Relaxed structures: Si0.6875Ge0.3125/Si0.0625Ge0.9375 on Si(001)

Each layer is strained to the substrate's lattice, and an alloy is one quasirandom cell.

A superlattice of the two layers (Ge61Si35), relaxed in r2SCAN:
96
Lattice="7.682 0 0 0 7.682 0 0 0 33.9657" pbc="T T T"
Si 0.007 0 0.686
Si 0.036 3.841 0.67
Si 3.803 3.845 0.675
Ge 3.835 7.678 0.714
Ge 5.76 3.836 2.026
Si 5.8 0.004 2.053
Si 1.919 3.861 2.062
Si 1.882 7.662 2.077
Si 1.89 5.763 3.438
Ge 1.915 1.919 3.461
Ge 5.767 1.895 3.48
Ge 5.794 5.785 3.455
Ge 3.812 5.801 4.844
Si 0.005 1.936 4.873
Si 3.837 1.884 4.867
Si 0.028 5.746 4.852
Si 0.005 3.844 6.21
Ge 3.839 3.82 6.228
Si 3.835 0.021 6.279
Ge 0.007 7.679 6.259
Si 5.742 0.001 7.65
Ge 1.888 3.838 7.649
Ge 5.796 3.842 7.643
Si 1.94 0.004 7.654
Si 1.914 1.896 9.025
Si 5.768 1.9 9.029
Si 1.917 5.787 9.021
Si 5.765 5.784 9.024
Si 0.006 1.906 10.386
Si 3.834 1.937 10.368
Si 3.838 5.745 10.362
Si 0.003 5.778 10.382
Si 0.026 3.841 11.718
Si 3.813 3.844 11.727
Si 0.004 0.001 11.758
Ge 3.837 7.679 11.761
Si 5.791 0.004 13.12
Ge 5.764 3.836 13.095
Si 1.915 3.86 13.107
Si 1.891 7.662 13.139
Ge 1.914 1.926 14.515
Ge 5.768 1.894 14.548
Si 1.889 5.755 14.491
Ge 5.795 5.786 14.523
Si 0.011 1.919 15.935
Si 3.831 1.913 15.923
Si 0.035 5.763 15.912
Ge 3.806 5.772 15.899
Ge 0.006 3.846 17.312
Ge 3.836 3.821 17.318
Ge 0.038 7.678 17.331
Ge 3.803 0.023 17.355
Si 1.913 0.003 18.782
Ge 1.92 3.838 18.775
Ge 5.763 3.844 18.765
Ge 5.769 7.679 18.765
Ge 1.916 1.895 20.203
Ge 5.766 1.921 20.216
Ge 1.92 5.787 20.199
Ge 5.762 5.762 20.221
Ge 0.003 1.917 21.666
Ge 3.838 1.918 21.659
Ge 0.005 5.765 21.67
Ge 3.836 5.764 21.663
Ge -0.001 0.005 23.125
Ge 3.841 0.001 23.115
Ge 0.003 3.836 23.121
Ge 3.838 3.84 23.112
Ge 1.925 0.005 24.571
Ge 5.757 0.005 24.57
Ge 1.925 3.835 24.573
Ge 5.757 3.835 24.572
Ge 1.948 1.919 26.037
Ge 5.733 1.915 26.041
Ge 1.921 5.762 26.012
Ge 5.761 5.766 26.016
Ge 0.002 1.914 27.463
Si 3.838 1.914 27.465
Ge 0.002 5.768 27.464
Ge 3.839 5.766 27.465
Ge 0.025 0.001 28.93
Ge 3.816 0.027 28.905
Ge 3.841 3.812 28.88
Ge 7.681 3.84 28.901
Si 1.926 0.004 30.338
Ge 1.923 3.837 30.34
Ge 5.758 3.835 30.344
Ge 5.756 0.005 30.351
Ge 1.918 1.891 31.764
Ge 5.763 1.924 31.807
Ge 1.922 5.79 31.758
Ge 5.759 5.757 31.792
Ge 0.016 1.916 33.248
Ge 3.824 1.937 33.238
Ge 3.83 5.745 33.23
Ge 0.011 5.766 33.24
